Relaxed point defects in AgLi2I3 (C2/m)

Each is one defect in a periodic cell, named by the atoms that it adds and removes. Nearby atoms may have rearranged, and its site needn't be the most stable one. Unless it was free, the lattice is the bulk crystal's, which may come from another functional.

Te in place of one I atom (Ag8I23Li16Te, charge +1, atomic moments summing to 1.4 μB), relaxed in r2SCAN+rVV10:
48
Lattice="6.1451 6.3831 -6.9346 6.1451 -6.3831 -6.9346 -8.5971 -6.3831 -6.9367" pbc="T T T"
Li 6.134 -4.268 -17.399
Li 2.481 -6.383 -17.332
I -0.021 -6.321 -15.67
I 3.708 -4.26 -15.687
I 7.387 -2.101 -15.709
I -0.028 -2.08 -15.64
Ag -2.438 -10.638 -13.871
Ag 1.205 -8.48 -13.856
Ag 1.264 -4.274 -13.887
Ag 4.967 -2.125 -13.886
Li 8.59 -0.028 -13.886
Li -2.399 -6.423 -13.823
Li 1.232 -0.082 -13.832
Te -1.15 -8.662 -12.328
I 2.447 -6.461 -12.105
I -1.202 -4.329 -12.089
I 6.124 -4.299 -12.088
I 2.48 -2.144 -12.133
I 9.797 -2.109 -12.066
I -1.18 -0.117 -12.06
I 6.223 0.041 -12.142
Li -3.592 -4.23 -10.482
Li 3.73 -4.147 -10.358
Li 0.109 -2.153 -10.444
Li 7.333 -2.108 -10.445
Li 3.682 0.018 -10.381
Li 7.262 2.185 -10.357
Li -3.836 -8.509 -10.274
Li 0.071 -6.241 -10.29
I -2.476 -6.422 -8.774
I 4.932 -2.019 -8.754
I 1.262 -4.227 -8.684
I 1.17 -0.007 -8.684
I 4.903 2.136 -8.672
I 4.89 -6.288 -8.649
I -6.187 -4.239 -8.609
I -2.54 -2.124 -8.646
Ag -1.224 -4.284 -6.981
Li -1.211 0.017 -6.961
Ag 2.483 -2.069 -6.927
Ag 2.427 2.142 -6.934
Ag 6.1 4.247 -6.909
I -3.678 -4.357 -5.185
I 3.81 -4.199 -5.19
I -0.029 -2.111 -5.153
I 3.745 0.019 -5.152
Li -2.477 -2.278 -3.516
Li 1.201 -0.065 -3.536

Te in place of one I atom (Ag8I23Li16Te, charge +3), relaxed in r2SCAN+rVV10:
48
Lattice="6.1451 6.3831 -6.9346 6.1451 -6.3831 -6.9346 -8.5971 -6.3831 -6.9367" pbc="T T T"
Te 2.964 -6.165 -17.689
Li 6.385 -4.022 -17.327
Li 1.361 -8.088 -16.475
I 3.793 -4.233 -15.675
I 7.459 -2.03 -15.666
I 0.121 -1.972 -15.616
I -0.217 -6.275 -15.427
Ag 1.29 -4.257 -13.929
Ag 5.067 -2.024 -13.821
Ag 1.181 -8.424 -13.597
I 2.524 -2.099 -12.254
I 9.953 -2.064 -12.271
I 2.605 -6.359 -12.161
I 6.228 -4.247 -12.203
I -1.306 -8.665 -12.114
I -1.178 -4.103 -12.124
I 6.287 0.051 -12.115
Li 0.138 -6.312 -10.525
Li -3.506 -4.475 -10.549
Li 7.055 -2.151 -10.469
Li 3.726 0.031 -10.529
Li -3.681 -8.322 -10.422
Li 3.749 -4.203 -10.409
Li 0.277 -2.323 -10.394
Li 7.375 2.182 -10.306
I 1.186 0.054 -8.899
I -2.28 -6.379 -8.794
I -5.965 -4.104 -8.792
I 4.824 -2.013 -8.761
I 4.865 2.132 -8.782
I 1.355 -4.28 -8.668
I -2.203 -2.08 -8.738
I 5.095 -6.287 -8.585
Li -4.568 -6.381 -7.153
Ag 6.233 -4.053 -7.203
Ag 6.241 4.141 -7.165
Ag 2.374 -1.992 -7.058
Ag 2.451 2.097 -7.055
Li 2.482 -6.374 -7.049
Ag -1.136 -4.263 -6.918
Li -1.052 -0.04 -6.87
Li 6.04 0.028 -6.938
I -3.663 -4.315 -5.32
I 3.719 0.023 -5.256
I 3.724 -4.236 -5.176
I 0.113 -2.129 -5.197
Li -2.408 -2.153 -3.522
Li 1.278 0.015 -3.481

Te in place of one I atom (Ag8I23Li16Te, atomic moments summing to 0.7 μB), relaxed in r2SCAN+rVV10:
48
Lattice="6.1451 6.3831 -6.9346 6.1451 -6.3831 -6.9346 -8.5971 -6.3831 -6.9367" pbc="T T T"
Li 2.479 -6.392 -17.378
Li 6.12 -4.144 -17.434
I 3.712 -4.258 -15.713
I 0.018 -2.113 -15.656
I -0.016 -6.399 -15.613
I 7.449 -2.095 -15.637
Ag 1.206 -8.516 -13.861
Ag 1.235 -4.275 -13.873
Ag 4.947 -2.132 -13.9
Li -2.393 -6.495 -13.797
Ag -2.385 -10.47 -13.632
Te -1.085 -8.478 -12.205
I 2.527 -6.366 -12.121
I -1.241 -4.253 -12.093
I 6.139 -4.293 -12.136
I 2.467 -2.099 -12.149
I 9.803 -2.11 -12.09
I -1.178 -0.078 -12.103
I 6.187 0.009 -12.127
Li -0.01 -6.427 -10.474
Li 0.056 -2.161 -10.456
Li -3.799 -8.555 -10.377
Li -3.693 -4.246 -10.43
Li 3.718 -4.207 -10.385
Li 7.373 -2.187 -10.411
Li 3.701 -0.025 -10.386
Li 7.336 2.181 -10.428
I -2.46 -6.424 -8.762
I 4.929 -2.093 -8.774
I -6.095 -4.319 -8.746
I 1.235 -4.269 -8.727
I -2.506 -2.097 -8.657
I 1.178 -0.004 -8.715
I 4.95 2.103 -8.708
I 4.928 -6.281 -8.637
Li -4.924 -6.391 -6.951
Li 2.472 -6.393 -6.958
Ag -1.213 -4.291 -6.971
Ag 2.468 -2.132 -6.99
Li -1.204 0.005 -6.96
Ag 2.473 2.111 -6.954
Ag 6.121 4.26 -6.959
I -3.682 -4.282 -5.197
I 3.62 -4.288 -5.158
I -0.025 -2.092 -5.159
I 3.752 -0.043 -5.216
Li 1.207 -0.012 -3.468
Li -2.393 -2.118 -3.409

Te in place of one I atom (Ag8I23Li16Te, charge +2, atomic moments summing to 0.7 μB), relaxed in r2SCAN+rVV10:
48
Lattice="6.1451 6.3831 -6.9346 6.1451 -6.3831 -6.9346 -8.5971 -6.3831 -6.9367" pbc="T T T"
Li 6.175 -4.335 -17.375
Li 2.493 -6.383 -17.327
I -0.01 -6.231 -15.72
I 3.732 -4.259 -15.658
I 7.363 -2.12 -15.69
I -0.071 -2.044 -15.64
Ag 1.24 -8.492 -13.899
Li -2.401 -6.378 -13.868
Li 4.942 -6.347 -13.913
Ag 1.282 -4.285 -13.927
Ag 4.995 -2.106 -13.872
Li 8.567 -0.101 -13.936
Ag -2.5 -2.152 -13.803
Li 1.244 -0.152 -13.787
Te -1.101 -8.733 -12.442
I 2.519 -2.219 -12.172
I 6.256 0.081 -12.183
I 2.333 -6.579 -12.144
I -1.162 -4.359 -12.106
I 6.099 -4.329 -12.078
I 9.791 -2.093 -12.068
I -1.178 -0.172 -12.04
Li -3.522 -4.222 -10.574
Li 0.212 -2.185 -10.485
Li 7.284 -2.045 -10.489
Li 3.651 0.015 -10.371
Li 3.791 -4.031 -10.273
Li 7.126 2.195 -10.293
Li -3.845 -8.449 -10.176
Li 0.025 -6.211 -10.187
I -2.494 -6.396 -8.736
I 1.314 -4.219 -8.676
I 4.933 -1.943 -8.747
I 1.161 -0.039 -8.653
I 4.904 -6.246 -8.633
I -2.598 -2.155 -8.617
I 4.855 2.178 -8.624
I -6.24 -4.153 -8.529
Ag -1.197 -4.278 -7.003
Ag 6.133 -4.298 -6.95
Ag 2.468 -2.043 -6.896
Ag 2.371 2.138 -6.892
I -3.672 -4.432 -5.184
I 3.973 -4.076 -5.22
I -0.056 -2.127 -5.183
I 3.747 0.06 -5.146
Li -2.517 -2.368 -3.557
Li 1.214 -0.121 -3.629

Te in place of one I atom (Ag8I23Li16Te, charge -1), loosely relaxed in r2SCAN+rVV10:
48
Lattice="6.1451 6.3831 -6.9346 6.1451 -6.3831 -6.9346 -8.5971 -6.3831 -6.9367" pbc="T T T"
Li 6.069 -4.072 -17.477
Li 2.454 -6.387 -17.351
I -0.018 -6.354 -15.688
I 0.057 -2.107 -15.671
I 3.71 -4.305 -15.639
I 7.446 -2.098 -15.637
Li 4.908 -6.385 -13.875
Ag 1.22 -4.29 -13.873
Ag 4.909 -2.131 -13.888
Li -2.37 -6.573 -13.76
Ag -2.333 -10.482 -13.712
Ag 1.039 -8.504 -13.713
Te -1.249 -8.514 -12.125
I 2.561 -6.351 -12.073
I -1.247 -4.278 -12.085
I 6.142 -4.267 -12.115
I 2.422 -2.116 -12.115
I 9.821 -2.101 -12.103
I -1.186 -0.07 -12.091
I 6.186 -0.015 -12.132
Li -3.538 -8.541 -10.519
Li -0.065 -6.521 -10.532
Li -3.69 -4.24 -10.407
Li 3.696 -4.227 -10.406
Li -0.045 -2.159 -10.387
Li 7.391 -2.158 -10.386
Li 3.683 -0.006 -10.41
Li 7.394 2.146 -10.399
I -6.093 -4.312 -8.781
I 4.916 -2.077 -8.793
I -2.487 -6.393 -8.687
I 1.223 -4.286 -8.721
I 1.167 -0.012 -8.693
I 4.958 2.116 -8.707
I 4.937 -6.274 -8.621
I -2.536 -2.093 -8.64
Ag 2.475 -2.145 -6.97
Ag 2.467 2.115 -6.966
Ag 6.168 4.256 -6.972
Li -4.918 -6.36 -6.946
Li 2.469 -6.367 -6.937
Ag -1.23 -4.243 -6.941
I 3.617 -4.291 -5.171
I 3.705 -0.001 -5.224
I -3.658 -4.323 -5.128
I -0.029 -2.082 -5.139
Li 1.252 0.01 -3.454
Li -2.43 -2.138 -3.442
